Relaxed point defects in LaBiOSe2 (P4/nmm)

Each is one defect in a periodic cell, named by the atoms that it adds and removes. Nearby atoms may have rearranged, and its site needn't be the most stable one. Unless it was free, the lattice is the bulk crystal's, which may come from another functional.

Ti in place of one La atom (Bi32La31O32Se64Ti, charge +2, atomic moments summing to 0.7 μB), relaxed in r2SCAN+rVV10:
160
Lattice="-16.4913 0 0 0 -16.4913 0 -8.2456 -8.2456 14.6341" pbc="T T T"
O -9.302 -15.461 0.026
O -5.133 -15.462 0.027
O -7.218 -13.409 0.006
O -9.298 -11.359 0.012
O -5.137 -11.359 0.011
O -15.463 -9.299 0.027
O -11.362 -9.295 0.014
O -7.218 -9.287 0.01
O -3.075 -9.295 0.012
O -13.411 -7.215 0.008
O -9.29 -7.215 0.011
O -5.145 -7.216 0.011
O -1.024 -7.215 0.007
O -15.464 -5.131 0.027
O -11.361 -5.134 0.013
O -7.218 -5.143 0.01
O -3.074 -5.135 0.013
O -9.298 -3.072 0.013
O -5.136 -3.071 0.013
O -7.218 -1.021 0.006
Ti -15.456 -15.463 0.558
La -11.37 -15.459 1.222
La -7.218 -15.46 1.226
La -3.065 -15.461 1.227
La -15.463 -11.368 1.224
La -11.363 -11.359 1.211
La -3.073 -11.359 1.211
La -7.218 -11.347 1.216
La -15.463 -7.214 1.227
La -11.35 -7.214 1.219
La -7.217 -7.214 1.216
La -3.086 -7.214 1.219
La -15.463 -3.063 1.224
La -11.363 -3.069 1.21
La -7.218 -3.083 1.218
La -3.073 -3.071 1.215
Se -9.31 -17.51 2.749
Se -17.44 -17.437 2.705
Se -13.503 -17.422 2.695
Se -17.442 -13.482 2.706
Se -13.496 -13.49 2.697
Se -9.286 -9.283 2.75
Se -5.144 -9.286 2.749
Se -9.29 -5.139 2.748
Se -5.131 -17.513 2.752
Se -9.306 -13.406 2.753
Se -5.13 -13.406 2.751
Se -17.515 -9.301 2.75
Se -13.413 -9.302 2.754
Se -17.515 -5.127 2.753
Se -13.412 -5.123 2.752
Se -5.146 -5.143 2.751
Bi -17.515 -17.503 5.334
Bi -13.432 -17.498 5.323
Bi -17.516 -13.417 5.332
Bi -13.433 -13.423 5.327
Bi -9.295 -17.514 5.391
Bi -5.158 -17.516 5.393
Bi -9.295 -13.406 5.393
Bi -5.158 -13.407 5.393
Bi -17.526 -9.283 5.393
Bi -13.416 -9.282 5.395
Bi -9.291 -9.281 5.387
Bi -5.156 -9.282 5.384
Bi -5.159 -5.15 5.387
Bi -17.526 -5.147 5.393
Bi -13.415 -5.149 5.395
Bi -9.295 -5.147 5.383
Se -19.592 -19.579 5.817
Se -15.473 -19.573 5.823
Se -11.357 -19.578 5.812
Se -7.23 -19.579 5.82
Se -19.588 -15.459 5.826
Se -11.36 -15.46 5.824
Se -7.228 -15.46 5.821
Se -19.592 -11.342 5.815
Se -15.475 -11.348 5.824
Se -11.355 -11.339 5.813
Se -7.227 -11.341 5.819
Se -19.592 -7.215 5.823
Se -15.475 -7.214 5.82
Se -11.356 -7.215 5.824
Se -7.227 -7.214 5.811
Se -15.475 -15.46 5.896
Se -17.518 -17.519 8.813
Se -13.4 -17.518 8.806
Se -9.275 -17.521 8.813
Se -5.152 -17.519 8.813
Se -17.518 -13.399 8.809
Se -13.4 -13.4 8.807
Se -9.274 -13.395 8.813
Se -5.153 -13.396 8.817
Se -17.521 -9.273 8.817
Se -13.399 -9.274 8.813
Se -9.279 -9.278 8.816
Se -5.149 -9.279 8.813
Se -17.519 -5.151 8.814
Se -13.398 -5.152 8.816
Se -9.28 -5.148 8.812
Se -5.149 -5.147 8.818
Bi -19.573 -19.572 9.241
Bi -11.348 -19.573 9.241
Bi -7.215 -19.58 9.237
Bi -19.573 -11.345 9.241
Bi -11.349 -11.346 9.24
Bi -7.216 -11.337 9.238
Bi -19.582 -7.212 9.237
Bi -11.34 -7.215 9.238
Bi -7.215 -7.214 9.174
Bi -15.459 -19.575 9.266
Bi -19.575 -15.458 9.268
Bi -15.459 -15.461 9.276
Bi -11.344 -15.46 9.263
Bi -7.216 -15.46 9.254
Bi -15.461 -11.344 9.266
Bi -15.459 -7.214 9.252
Se -7.218 -7.215 11.827
Se -19.582 -19.583 11.883
Se -15.465 -19.587 11.9
Se -11.344 -19.583 11.883
Se -7.22 -19.588 11.886
Se -19.589 -15.463 11.901
Se -15.463 -15.464 11.911
Se -11.342 -15.464 11.897
Se -7.218 -15.462 11.893
Se -19.582 -11.345 11.883
Se -15.464 -11.339 11.899
Se -11.345 -11.343 11.883
Se -7.22 -11.341 11.887
Se -19.588 -7.218 11.886
Se -15.466 -7.219 11.891
Se -11.34 -7.218 11.887
La -21.628 -21.625 13.341
La -9.296 -21.628 13.347
La -21.628 -9.296 13.339
La -9.298 -9.295 13.346
La -17.524 -21.657 13.428
La -13.403 -21.658 13.428
La -21.659 -17.521 13.428
La -17.532 -17.529 13.438
La -13.396 -17.529 13.437
La -9.267 -17.521 13.429
La -21.659 -13.401 13.429
La -17.531 -13.393 13.436
La -13.395 -13.393 13.438
La -9.268 -13.4 13.429
La -17.524 -9.266 13.429
La -13.402 -9.266 13.428
O -21.868 -23.707 14.611
O -9.051 -23.707 14.622
O -23.706 -21.87 14.616
O -19.636 -21.685 14.616
O -11.29 -21.688 14.618
O -21.689 -19.633 14.616
O -9.237 -19.635 14.618
O -21.689 -11.287 14.617
O -9.238 -11.287 14.619
O -19.638 -9.235 14.616
O -11.29 -9.235 14.62
O -23.706 -9.052 14.615

Ti in place of one La atom (Bi16La15O16Se32Ti, charge +2, atomic moments summing to 0.6 μB), relaxed in HSE06:
80
Lattice="8.2456 8.2456 0 -8.2456 8.2456 0 0 0 14.6341" pbc="T T T"
O -0.768 1.027 0.006
O 3.082 5.101 0.03
O -5.162 5.2 0.03
O 1.042 7.186 0.027
O -0.997 9.274 -0.001
O 3.115 9.274 0.035
O 1.044 11.361 0.027
Ti -7.169 9.273 0.535
La -3.05 5.133 1.176
La 1.023 5.124 1.206
La -3.036 9.274 1.177
La 1.047 9.273 1.233
La 5.186 9.273 1.23
La -3.05 13.413 1.176
La 1.024 13.422 1.206
Se -1.058 3.081 2.713
Se 3.075 7.138 2.742
Se -1.086 7.197 2.74
Se 7.187 7.21 2.713
Se -1.082 11.341 2.74
Se 3.079 11.408 2.742
Se -5.415 7.76 2.78
Se -5.41 10.797 2.782
Bi -1.182 3.114 5.309
Bi 7.064 7.181 5.309
Bi -1.138 7.199 5.374
Bi 2.993 7.198 5.379
Bi -1.138 11.342 5.373
Bi 2.994 11.345 5.378
Bi 2.935 3.001 5.453
Bi -5.311 7.297 5.45
Se 1.118 5.115 5.741
Se 1.129 9.271 5.746
Se 1.118 13.428 5.73
Se -3.025 5.172 5.77
Se -2.992 9.27 5.821
Se 5.217 9.271 5.767
Se -3.025 13.369 5.77
Se -7.172 9.271 5.983
Se -1.139 3.089 8.889
Se 2.986 3.09 8.858
Se -5.259 7.213 8.858
Se -1.133 7.209 8.882
Se 2.981 7.208 8.868
Se 7.107 7.215 8.886
Se -1.133 11.338 8.882
Se 2.981 11.341 8.869
Bi -2.999 5.146 9.264
Bi 1.123 5.152 9.27
Bi -7.134 9.274 9.251
Bi -2.992 9.274 9.277
Bi 1.129 9.274 9.278
Bi 5.252 9.273 9.281
Bi -2.998 13.402 9.263
Bi 1.123 13.397 9.269
Se -3.057 5.147 11.898
Se 1.079 5.144 11.906
Se -7.163 9.277 11.887
Se -3.047 9.275 11.912
Se 1.082 9.274 11.906
Se 5.188 9.273 11.917
Se -3.055 13.402 11.898
Se 1.081 13.408 11.906
La -1.027 3.095 13.356
La -5.1 7.185 13.36
La -0.989 7.217 13.416
La 3.097 7.221 13.449
La -0.987 11.33 13.416
La 3.098 11.326 13.449
La -5.101 11.363 13.359
La -1.027 15.453 13.356
O 1.059 2.861 14.621
O -3.043 3.063 14.619
O -0.983 5.111 14.611
O -3.091 7.229 14.623
O 5.202 7.238 14.619
O -7.187 7.44 14.621
O -5.345 9.274 14.6
O -3.091 11.319 14.622
O -0.982 13.436 14.611

Ti in place of one La atom (Bi16La15O16Se32Ti, charge +1), loosely relaxed in HSE06:
80
Lattice="8.2456 8.2456 0 -8.2456 8.2456 0 0 0 14.6341" pbc="T T T"
O -1.002 5.119 0.012
O 3.065 5.119 0.011
O -5.179 5.178 0.009
O -3.122 7.237 0.008
O 5.183 7.238 0.011
O -1.041 9.272 0.049
O -3.123 11.306 0.008
O 1.03 11.344 0.049
O 5.183 11.306 0.011
O -1.003 13.425 0.011
O 1.03 7.2 0.05
O 3.104 9.272 0.052
Ti -7.201 9.27 0.517
La -3.096 5.15 1.228
La 1.028 5.134 1.247
La 5.149 5.148 1.227
La -3.111 9.272 1.243
La 5.168 9.272 1.249
La 1.029 13.41 1.245
La 1.028 9.272 1.262
Se 3.013 3.034 2.7
Se -1.037 3.068 2.715
Se 7.213 7.233 2.712
Se -5.234 7.265 2.697
Se -1.072 7.202 2.752
Se 3.076 7.197 2.755
Se -1.071 11.34 2.75
Se 3.076 11.344 2.752
Bi -1.105 3.085 5.321
Bi 3.003 3.079 5.309
Bi -5.244 7.224 5.307
Bi 7.142 7.217 5.319
Bi -1.122 7.202 5.386
Bi 3.016 7.205 5.389
Bi -1.122 11.342 5.385
Bi 3.016 11.34 5.386
Se -3.003 5.154 5.794
Se 1.123 5.152 5.777
Se -7.127 9.277 5.825
Se -3.005 9.275 5.78
Se 1.125 9.275 5.775
Se 5.25 9.275 5.777
Se -3 13.397 5.791
Se 1.123 13.399 5.776
Se -1.134 3.09 8.88
Se 2.994 3.094 8.868
Se -5.252 7.207 8.867
Se -1.134 7.214 8.873
Se 2.986 7.211 8.881
Se 7.112 7.212 8.879
Se -1.133 11.333 8.873
Se 2.987 11.337 8.879
Bi -7.123 9.273 9.219
Bi 1.119 5.145 9.279
Bi -3.003 5.151 9.261
Bi -3.01 9.273 9.276
Bi 1.117 9.273 9.29
Bi 5.25 9.273 9.283
Bi -3.004 13.397 9.261
Bi 1.119 13.402 9.277
Se -3.067 5.151 11.897
Se 1.053 5.153 11.913
Se -7.189 9.274 11.857
Se -3.061 9.274 11.91
Se 1.056 9.273 11.918
Se 5.177 9.274 11.918
Se -3.068 13.397 11.898
Se 1.054 13.392 11.912
La -1.056 3.115 13.386
La -5.118 7.178 13.374
La -5.119 11.365 13.375
La -1.056 15.429 13.384
La -1.016 7.223 13.466
La 3.082 7.224 13.468
La -1.016 11.321 13.466
La 3.082 11.32 13.467
O -0.793 1.025 14.627
O 1.037 2.856 14.618
O -7.209 7.439 14.615
O -5.374 9.271 14.612

Ti in place of one La atom (Bi16La15O16Se32Ti, atomic moments summing to 0.8 μB), relaxed in HSE06:
80
Lattice="8.2456 8.2456 0 -8.2456 8.2456 0 0 0 14.6341" pbc="T T T"
O -3.072 3.072 0.006
O -1.013 5.129 0.007
O 3.074 5.129 0.006
O -5.17 5.171 0.006
O -3.114 7.228 0.005
O 1.029 7.201 0.036
O 5.174 7.229 0.006
O -1.041 9.273 0.037
O 3.103 9.273 0.038
O -3.115 11.317 0.005
O 1.029 11.345 0.037
O -1.012 13.418 0.007
Ti -7.207 9.273 0.461
La 1.029 5.107 1.229
La 5.149 5.149 1.225
La -3.096 5.151 1.226
La -3.137 9.272 1.228
La 1.028 9.273 1.242
La 5.194 9.273 1.229
La 1.029 13.438 1.229
Se -1.07 3.1 2.732
Se 3.069 3.091 2.723
Se -5.177 7.209 2.722
Se -1.063 7.207 2.747
Se 3.068 7.207 2.746
Se 7.172 7.194 2.733
Se -1.063 11.335 2.747
Se 3.069 11.336 2.747
Bi -1.105 3.085 5.322
Bi 3.011 3.085 5.314
Bi -5.235 7.216 5.313
Bi 7.142 7.214 5.323
Bi -1.121 7.205 5.369
Bi 3.019 7.21 5.369
Bi -1.12 11.34 5.37
Bi 3.02 11.336 5.37
Se -2.995 5.159 5.813
Se 1.129 5.155 5.774
Se -7.126 9.276 5.78
Se -3 9.273 5.777
Se 1.139 9.273 5.774
Se 5.257 9.273 5.783
Se -2.996 13.389 5.814
Se 1.13 13.39 5.776
Se -1.135 3.091 8.877
Se 2.992 3.097 8.873
Se -5.252 7.205 8.871
Se -1.134 7.217 8.872
Se 2.988 7.214 8.874
Se 7.11 7.213 8.878
Se -1.135 11.332 8.87
Se 2.988 11.337 8.874
Bi -7.131 9.273 9.21
Bi 1.116 5.146 9.273
Bi -3.007 5.152 9.265
Bi -3.011 9.274 9.271
Bi 1.114 9.274 9.282
Bi 5.246 9.274 9.275
Bi -3.007 13.394 9.266
Bi 1.116 13.402 9.273
Se -7.2 9.274 11.842
Se -3.072 5.151 11.895
Se 1.05 5.162 11.901
Se -3.059 9.275 11.9
Se 1.051 9.274 11.908
Se 5.164 9.275 11.903
Se -3.073 13.395 11.896
Se 1.05 13.385 11.901
La -1.047 3.107 13.394
La -5.131 7.191 13.388
La -5.131 11.354 13.388
La -1.048 15.438 13.393
La -1.021 7.22 13.466
La 3.084 7.221 13.466
La -1.02 11.326 13.467
La 3.085 11.325 13.467
O -0.883 1.027 14.612
O 1.033 2.947 14.606
O -7.213 7.352 14.606
O -5.287 9.272 14.604

Sn in place of one Bi atom (Bi31La32O32Se64Sn, charge -1), relaxed in r2SCAN+rVV10:
160
Lattice="-16.4913 0 0 0 -16.4913 0 -8.2456 -8.2456 14.6341" pbc="T T T"
O -13.398 -15.459 0.005
O -9.275 -15.458 0.005
O -5.151 -15.459 0.003
O -1.029 -15.46 0.005
O -15.46 -13.398 0.005
O -11.337 -13.397 0.002
O -7.214 -13.397 0.004
O -3.092 -13.398 0.003
O -13.398 -11.337 0.002
O -9.273 -11.337 0.007
O -5.154 -11.337 0.008
O -1.029 -11.337 0.002
O -15.46 -9.275 0.004
O -11.338 -9.273 0.007
O -7.213 -9.277 0.019
O -3.09 -9.273 0.008
O -13.398 -7.214 0.005
O -9.278 -7.214 0.02
O -5.149 -7.214 0.02
O -1.028 -7.214 0.005
O -15.46 -5.152 0.004
O -11.338 -5.153 0.008
O -3.091 -5.154 0.006
O -7.214 -5.149 0.02
O -13.397 -3.091 0.002
O -9.272 -3.089 0.008
O -5.154 -3.09 0.006
O -1.029 -3.091 0.002
O -15.46 -1.029 0.005
O -11.337 -1.028 0.002
O -7.213 -1.027 0.006
O -3.091 -1.029 0.003
La -15.459 -15.459 1.216
La -11.336 -15.457 1.213
La -7.212 -15.455 1.214
La -3.09 -15.459 1.213
La -15.459 -11.336 1.212
La -11.335 -11.335 1.212
La -7.213 -11.336 1.219
La -3.091 -11.335 1.212
La -15.459 -7.214 1.213
La -11.337 -7.213 1.219
La -7.213 -7.213 1.224
La -3.089 -7.213 1.219
La -15.459 -3.09 1.212
La -11.334 -3.09 1.211
La -7.213 -3.088 1.219
La -3.092 -3.092 1.21
Se -17.524 -17.524 2.755
Se -13.391 -17.525 2.751
Se -9.274 -17.517 2.759
Se -5.147 -17.518 2.76
Se -17.524 -13.391 2.751
Se -13.391 -13.39 2.757
Se -9.275 -13.394 2.761
Se -5.147 -13.395 2.759
Se -17.518 -9.275 2.759
Se -13.396 -9.275 2.76
Se -9.274 -9.274 2.762
Se -5.147 -9.275 2.766
Se -17.518 -5.147 2.76
Se -13.396 -5.148 2.758
Se -9.275 -5.146 2.766
Se -5.147 -5.147 2.762
Bi -17.514 -17.513 5.39
Bi -13.411 -17.513 5.384
Bi -9.276 -17.521 5.394
Bi -5.157 -17.522 5.394
Bi -17.514 -13.409 5.385
Bi -13.409 -13.408 5.393
Bi -9.277 -13.4 5.395
Bi -5.156 -13.4 5.393
Bi -17.523 -9.275 5.393
Bi -13.401 -9.275 5.394
Bi -9.28 -9.278 5.397
Bi -5.154 -9.278 5.403
Bi -17.523 -5.156 5.394
Bi -13.401 -5.155 5.393
Bi -9.281 -5.152 5.403
Bi -5.153 -5.152 5.397
Se -15.463 -15.462 5.749
Se -19.584 -19.58 5.825
Se -15.466 -19.586 5.827
Se -11.345 -19.58 5.826
Se -7.219 -19.585 5.827
Se -19.588 -15.463 5.828
Se -11.341 -15.462 5.828
Se -7.218 -15.46 5.827
Se -19.583 -11.342 5.824
Se -15.464 -11.337 5.83
Se -11.345 -11.34 5.826
Se -7.22 -11.339 5.826
Se -19.587 -7.216 5.827
Se -15.464 -7.215 5.828
Se -11.342 -7.216 5.827
Se -7.218 -7.216 5.821
Se -17.522 -17.523 8.846
Se -13.389 -17.528 8.834
Se -9.279 -17.511 8.816
Se -5.151 -17.517 8.821
Se -17.528 -13.39 8.836
Se -13.393 -13.395 8.843
Se -9.271 -13.399 8.818
Se -5.144 -13.408 8.814
Se -17.509 -9.281 8.815
Se -13.397 -9.273 8.818
Se -9.275 -9.279 8.818
Se -5.158 -9.269 8.821
Se -17.516 -5.153 8.818
Se -9.267 -5.158 8.82
Se -5.145 -5.15 8.818
Se -13.406 -5.146 8.814
Bi -11.358 -19.56 9.247
Bi -19.544 -19.545 9.246
Bi -19.56 -11.358 9.246
Bi -11.373 -11.373 9.247
Bi -7.212 -7.213 9.233
Bi -15.461 -19.556 9.26
Bi -7.218 -19.591 9.25
Bi -19.556 -15.459 9.261
Sn -15.458 -15.458 9.322
Bi -11.36 -15.453 9.262
Bi -7.213 -15.459 9.252
Bi -15.455 -11.357 9.262
Bi -7.206 -11.325 9.251
Bi -19.592 -7.219 9.25
Bi -15.458 -7.212 9.252
Bi -11.324 -7.206 9.25
Se -19.578 -19.578 11.885
Se -15.462 -19.584 11.895
Se -11.347 -19.577 11.889
Se -7.217 -19.586 11.888
Se -19.587 -15.461 11.896
Se -15.459 -15.458 11.913
Se -11.34 -15.462 11.895
Se -7.217 -15.462 11.888
Se -19.575 -11.345 11.889
Se -15.463 -11.338 11.896
Se -11.345 -11.344 11.886
Se -7.218 -11.34 11.889
Se -19.585 -7.216 11.889
Se -15.463 -7.217 11.888
Se -11.34 -7.218 11.888
Se -7.216 -7.215 11.884
La -21.645 -21.645 13.422
La -17.521 -21.641 13.424
La -13.397 -21.641 13.424
La -9.276 -21.645 13.422
La -21.642 -17.522 13.424
La -17.514 -17.514 13.426
La -13.403 -17.515 13.427
La -9.278 -17.522 13.424
La -21.641 -13.397 13.425
La -17.515 -13.404 13.427
La -13.406 -13.406 13.425
La -9.278 -13.398 13.424
La -21.644 -9.274 13.421
La -17.521 -9.277 13.425
La -13.398 -9.277 13.424
La -9.274 -9.275 13.423

Sn in place of one Bi atom (Bi31La32O32Se64Sn, charge +1), relaxed in r2SCAN+rVV10:
160
Lattice="-16.4913 0 0 0 -16.4913 0 -8.2456 -8.2456 14.6341" pbc="T T T"
O -13.345 -15.459 -0.001
O -9.224 -15.459 0.003
O -5.098 -15.46 0.001
O -15.405 -13.397 0
O -11.285 -13.398 0.005
O -3.037 -13.397 0.002
O -13.345 -11.338 0.002
O -0.976 -11.337 0.003
O -15.404 -9.277 0.001
O -15.405 -5.152 0.001
O -13.344 -3.091 0.005
O -0.976 -3.09 0.001
O -15.406 -1.03 -0.001
O -11.284 -1.029 0.008
O -3.037 -1.03 0
La -15.406 -15.46 1.212
La -11.286 -15.458 1.221
La -7.16 -15.46 1.216
La -3.037 -15.46 1.217
La -15.406 -11.337 1.219
La -11.283 -11.335 1.212
La -7.159 -11.332 1.199
La -3.04 -11.334 1.209
La -15.407 -7.214 1.214
La -11.279 -7.215 1.198
La -7.16 -7.212 1.196
La -3.04 -7.213 1.199
La -15.407 -3.091 1.219
La -11.281 -3.094 1.211
La -7.158 -3.094 1.2
La -3.039 -3.094 1.209
Se -9.222 -17.525 2.744
Se -5.095 -17.525 2.743
Se -9.219 -13.395 2.744
Se -5.096 -13.392 2.743
Se -17.474 -9.273 2.743
Se -13.341 -9.275 2.743
Se -9.217 -9.271 2.737
Se -5.104 -9.271 2.734
Se -17.471 -5.153 2.743
Se -13.339 -5.151 2.743
Se -9.218 -5.153 2.735
Se -5.101 -5.155 2.739
Se -17.453 -17.506 2.767
Se -13.365 -17.502 2.777
Se -17.454 -13.411 2.768
Se -13.364 -13.415 2.776
Bi -17.469 -17.535 5.401
Bi -13.332 -17.529 5.409
Bi -9.211 -17.526 5.372
Bi -5.096 -17.523 5.373
Bi -17.467 -13.391 5.402
Bi -13.328 -13.393 5.408
Bi -9.21 -13.401 5.373
Bi -5.094 -13.401 5.372
Bi -17.46 -9.276 5.372
Bi -13.34 -9.271 5.374
Bi -9.208 -9.276 5.366
Bi -5.09 -9.276 5.361
Bi -17.459 -5.16 5.373
Bi -13.339 -5.16 5.371
Bi -9.212 -5.155 5.363
Bi -5.092 -5.162 5.367
Se -19.501 -19.584 5.817
Se -15.372 -19.586 5.83
Se -11.252 -19.589 5.834
Se -7.129 -19.587 5.823
Se -19.51 -15.458 5.825
Se -11.252 -15.461 5.828
Se -7.134 -15.461 5.823
Se -19.497 -11.343 5.833
Se -15.376 -11.331 5.827
Se -11.251 -11.335 5.822
Se -7.127 -11.334 5.822
Se -19.501 -7.215 5.823
Se -15.381 -7.215 5.824
Se -11.249 -7.212 5.823
Se -7.125 -7.219 5.836
Se -15.371 -15.462 6.096
Se -9.198 -17.535 8.803
Se -5.057 -17.513 8.808
Se -17.328 -17.412 8.813
Se -13.436 -17.393 8.807
Se -17.294 -13.538 8.792
Se -13.418 -13.504 8.823
Se -9.192 -13.4 8.807
Se -5.067 -13.388 8.806
Se -17.45 -9.28 8.803
Se -13.314 -9.282 8.807
Se -9.2 -9.286 8.819
Se -5.034 -9.302 8.775
Se -17.431 -5.141 8.805
Se -13.297 -5.147 8.802
Se -9.208 -5.129 8.785
Se -5.058 -5.146 8.817
Bi -19.543 -19.599 9.248
Bi -7.155 -19.557 9.248
Sn -15.399 -15.464 9.242
Bi -19.512 -15.447 9.249
Bi -15.411 -11.347 9.25
Bi -19.496 -7.22 9.248
Bi -11.304 -7.215 9.249
Bi -15.391 -19.579 9.251
Bi -11.276 -19.586 9.26
Bi -11.281 -15.468 9.251
Bi -7.156 -15.461 9.252
Bi -7.148 -11.362 9.251
Bi -19.556 -11.308 9.257
Bi -11.276 -11.335 9.251
Bi -15.408 -7.214 9.251
Bi -7.174 -7.203 9.277
Se -15.383 -15.462 11.787
Se -19.529 -19.589 11.871
Se -15.402 -19.59 11.878
Se -11.272 -19.587 11.874
Se -7.162 -19.584 11.876
Se -19.528 -15.454 11.878
Se -11.273 -15.463 11.876
Se -7.157 -15.458 11.877
Se -19.531 -11.326 11.877
Se -15.409 -11.333 11.877
Se -11.274 -11.331 11.871
Se -7.154 -11.335 11.879
Se -19.528 -7.218 11.878
Se -15.403 -7.214 11.878
Se -11.279 -7.21 11.879
Se -7.156 -7.214 11.885
La -21.587 -21.641 13.429
La -17.468 -21.647 13.427
La -13.346 -21.647 13.424
La -9.222 -21.642 13.434
La -21.592 -17.521 13.423
La -17.468 -17.524 13.403
La -13.346 -17.52 13.405
La -9.217 -17.52 13.426
La -21.592 -13.4 13.425
La -17.466 -13.397 13.405
La -13.343 -13.398 13.402
La -9.218 -13.398 13.426
La -21.587 -9.278 13.436
La -17.467 -9.271 13.428
La -13.346 -9.273 13.423
La -9.223 -9.277 13.429
O -9.222 -23.705 14.633
O -15.407 -21.644 14.633
O -17.469 -19.58 14.626
O -13.343 -19.579 14.622
O -19.525 -17.523 14.623
O -15.407 -17.514 14.608
O -11.286 -17.522 14.623
O -21.59 -15.461 14.631
O -17.46 -15.461 14.606
O -13.35 -15.459 14.609
O -9.221 -15.459 14.63
O -19.524 -13.397 14.623
O -15.405 -13.403 14.608
O -11.286 -13.397 14.623
O -17.468 -11.34 14.625
O -13.343 -11.34 14.622
O -15.406 -9.275 14.632

Sn in place of one Bi atom (Bi31La32O32Se64Sn, atomic moments summing to 0.7 μB), relaxed in r2SCAN+rVV10:
160
Lattice="-16.4913 0 0 0 -16.4913 0 -8.2456 -8.2456 14.6341" pbc="T T T"
O -13.335 -15.461 0.004
O -9.213 -15.462 0.007
O -5.089 -15.462 0.006
O -0.966 -15.462 0.003
O -15.396 -13.4 0.005
O -11.274 -13.399 0.007
O -7.15 -13.4 0.007
O -3.026 -13.4 0.005
O -13.335 -11.34 0.006
O -9.213 -11.338 0.006
O -5.09 -11.338 0.005
O -0.967 -11.34 0.005
O -15.396 -9.278 0.006
O -11.274 -9.277 0.006
O -7.152 -9.277 0.005
O -3.028 -9.278 0.004
O -13.336 -7.216 0.005
O -9.213 -7.216 0.004
O -5.092 -7.216 0.005
O -0.966 -7.216 0.004
O -15.397 -5.154 0.006
O -11.273 -5.154 0.005
O -7.151 -5.156 0.004
O -3.028 -5.154 0.005
O -13.335 -3.092 0.007
O -9.213 -3.093 0.005
O -5.09 -3.093 0.004
O -0.967 -3.092 0.004
O -15.396 -1.031 0.004
O -11.274 -1.032 0.008
O -7.15 -1.031 0.005
O -3.026 -1.032 0.004
La -15.396 -15.462 1.215
La -11.274 -15.461 1.218
La -7.151 -15.461 1.218
La -3.027 -15.462 1.216
La -15.396 -11.339 1.217
La -11.274 -11.338 1.218
La -7.152 -11.338 1.217
La -3.029 -11.338 1.216
La -15.396 -7.216 1.217
La -11.274 -7.216 1.216
La -7.153 -7.216 1.217
La -3.029 -7.216 1.215
La -15.396 -3.093 1.217
La -11.273 -3.094 1.217
La -7.151 -3.094 1.215
La -3.029 -3.093 1.215
Se -17.451 -17.52 2.762
Se -13.335 -17.519 2.766
Se -9.21 -17.523 2.757
Se -5.086 -17.523 2.758
Se -17.451 -13.402 2.763
Se -13.335 -13.403 2.763
Se -9.21 -13.4 2.758
Se -5.085 -13.4 2.757
Se -17.454 -9.278 2.756
Se -13.331 -9.278 2.757
Se -9.21 -9.277 2.759
Se -5.086 -9.278 2.759
Se -17.455 -5.154 2.757
Se -13.331 -5.153 2.756
Se -9.211 -5.154 2.759
Se -5.086 -5.155 2.758
Bi -17.424 -17.517 5.393
Bi -13.311 -17.515 5.4
Bi -9.185 -17.521 5.389
Bi -5.064 -17.52 5.389
Bi -17.425 -13.401 5.395
Bi -13.31 -13.402 5.397
Bi -9.186 -13.398 5.392
Bi -5.062 -13.397 5.387
Bi -17.431 -9.275 5.388
Bi -13.309 -9.276 5.39
Bi -9.186 -9.275 5.392
Bi -5.063 -9.275 5.392
Bi -17.431 -5.152 5.389
Bi -13.307 -5.151 5.388
Bi -9.187 -5.152 5.393
Bi -5.064 -5.154 5.39
Se -19.478 -19.576 5.833
Se -15.356 -19.578 5.838
Se -11.235 -19.578 5.838
Se -7.111 -19.579 5.834
Se -19.478 -15.456 5.837
Se -11.232 -15.455 5.837
Se -7.109 -15.455 5.834
Se -19.476 -11.336 5.84
Se -15.357 -11.333 5.836
Se -11.236 -11.333 5.83
Se -7.112 -11.333 5.833
Se -19.48 -7.209 5.834
Se -15.358 -7.209 5.832
Se -11.236 -7.21 5.834
Se -7.111 -7.211 5.835
Se -15.353 -15.455 5.897
Se -17.366 -17.466 8.834
Se -13.36 -17.468 8.835
Se -9.184 -17.522 8.814
Se -5.055 -17.516 8.82
Se -17.354 -13.469 8.828
Se -13.35 -13.446 8.844
Se -9.183 -13.397 8.82
Se -5.058 -13.393 8.817
Se -17.428 -9.275 8.815
Se -13.306 -9.278 8.82
Se -9.19 -9.276 8.83
Se -5.041 -9.293 8.814
Se -17.422 -5.149 8.819
Se -13.303 -5.147 8.819
Se -9.19 -5.145 8.816
Se -5.051 -5.141 8.827
Bi -11.3 -11.366 9.25
Bi -19.501 -19.566 9.252
Bi -15.396 -19.574 9.262
Bi -11.3 -19.552 9.253
Bi -7.162 -19.582 9.257
Bi -19.512 -15.459 9.261
Sn -15.417 -15.463 9.335
Bi -11.293 -15.467 9.261
Bi -7.153 -15.459 9.257
Bi -19.504 -11.351 9.255
Bi -15.404 -11.354 9.261
Bi -7.154 -11.341 9.258
Bi -19.517 -7.222 9.258
Bi -15.394 -7.217 9.257
Bi -11.278 -7.212 9.259
Bi -7.164 -7.212 9.251
Se -19.518 -19.582 11.885
Se -15.396 -19.588 11.894
Se -11.276 -19.581 11.883
Se -7.149 -19.585 11.889
Se -19.524 -15.463 11.892
Se -15.401 -15.461 11.883
Se -11.272 -15.463 11.896
Se -7.149 -15.463 11.888
Se -19.518 -11.341 11.886
Se -15.398 -11.337 11.893
Se -11.277 -11.343 11.882
Se -7.145 -11.343 11.89
Se -19.515 -7.218 11.892
Se -15.395 -7.215 11.889
Se -11.273 -7.216 11.889
Se -7.15 -7.214 11.883
La -21.58 -21.645 13.427
La -17.457 -21.646 13.43
La -13.335 -21.646 13.428
La -9.212 -21.646 13.426
La -21.581 -17.523 13.429
La -17.458 -17.522 13.425
La -13.337 -17.522 13.425
La -9.212 -17.524 13.426
La -21.581 -13.4 13.428
La -17.457 -13.401 13.425
La -13.336 -13.402 13.424
La -9.213 -13.4 13.427
La -21.58 -9.278 13.428
La -17.458 -9.277 13.428
La -13.335 -9.278 13.427
La -9.212 -9.278 13.424
